Relaxed structures: AlAs0.25Sb0.75/In0.25Al0.75As0.4375Sb0.5625 on InP(001)

Each layer is strained to the substrate's lattice, and an alloy is one quasirandom cell.

A superlattice of the two layers (Al42As17In6Sb31), relaxed in r2SCAN:
96
Lattice="8.3226 0 0 0 8.3226 0 0 0 37.1007" pbc="T T T"
Al 4.151 4.061 0.692
Al 0.01 4.234 0.704
Al 4.075 0.087 0.822
Al 0.09 8.276 0.844
As 2.077 0.023 2.317
Sb 6.246 0.008 2.339
Sb 6.247 4.149 2.296
Sb 2.076 4.158 2.31
Al 1.978 1.992 3.84
Al 2.1 6.352 3.784
Al 6.367 2.087 3.936
Al 6.218 6.229 3.893
As 0.034 2.064 5.388
Sb 4.148 2.071 5.365
Sb 0.027 6.248 5.423
Sb 4.129 6.255 5.468
Al 0.004 0.119 6.909
Al 0.021 4.031 6.897
Al 4.164 0.045 7.021
Al 4.147 4.118 7.006
Sb 2.054 0.065 8.565
Sb 6.275 0.065 8.565
Sb 2.054 4.086 8.57
Sb 6.272 4.093 8.568
Al 2.065 6.237 10.054
Al 6.26 6.254 10.081
Al 2.077 2.074 10.267
Al 6.247 2.06 10.285
As 0.017 2.054 11.659
As 4.144 2.052 11.654
Sb 0.018 6.257 11.677
Sb 4.145 6.255 11.668
Al 0.003 4.04 13.103
Al 4.159 4.026 13.117
Al 0.101 0.111 13.183
Al 4.053 0.122 13.2
As 2.062 0.084 14.699
Sb 6.251 0.067 14.672
Sb 2.07 4.103 14.711
Sb 6.253 4.077 14.714
Al 2.075 6.358 16.096
Al 6.246 6.255 16.177
Al 1.99 1.989 16.303
Al 6.34 2.045 16.391
Sb 0.019 6.256 17.743
Sb 4.142 6.278 17.736
As 0.02 2.035 17.828
Sb 4.146 2.04 17.852
Al 8.273 4.065 19.245
Al 0.004 0.061 19.318
Al 4.222 4.196 19.34
Al 4.158 8.28 19.444
As 6.273 4.21 20.706
As 2.041 8.264 20.748
As 6.284 8.265 20.717
Sb 2.058 4.203 20.844
Al 6.303 6.245 22.122
In 6.228 2.071 22.286
Al 2.014 6.387 22.314
In 2.128 1.938 22.452
Sb 4.224 6.371 23.727
Sb 8.246 6.295 23.926
As 4.234 1.937 23.969
Sb 8.28 2.061 24.15
In 4.187 4.13 25.353
Al 4.293 0.031 25.485
Al 8.29 4.241 25.582
Al 8.161 8.275 25.692
Sb 2.133 8.242 27.022
Sb 2.073 4.263 27.118
As 6.152 8.322 27.125
Sb 6.241 4.162 27.209
Al 6.127 6.375 28.641
Al 6.139 1.946 28.661
In 2.16 2.064 28.772
Al 2.215 6.28 28.763
As 4.218 6.286 30.191
Sb 8.291 6.299 30.176
As 4.299 2.044 30.291
Sb 8.188 2.027 30.314
Al 4.302 4.194 31.561
Al 4.194 8.293 31.673
Al 8.153 4.204 31.766
Al 8.314 8.281 31.904
Sb 2.129 4.232 33.067
As 2.159 8.258 33.114
As 6.158 4.255 33.197
As 6.179 8.23 33.164
Al 2.14 6.341 34.632
Al 6.18 6.271 34.638
In 2.188 2.013 34.721
In 6.139 2.053 34.704
Sb 0.01 6.301 36.181
Sb 4.149 6.276 36.324
As 4.157 2.035 36.434
Sb 0.006 2.052 36.387
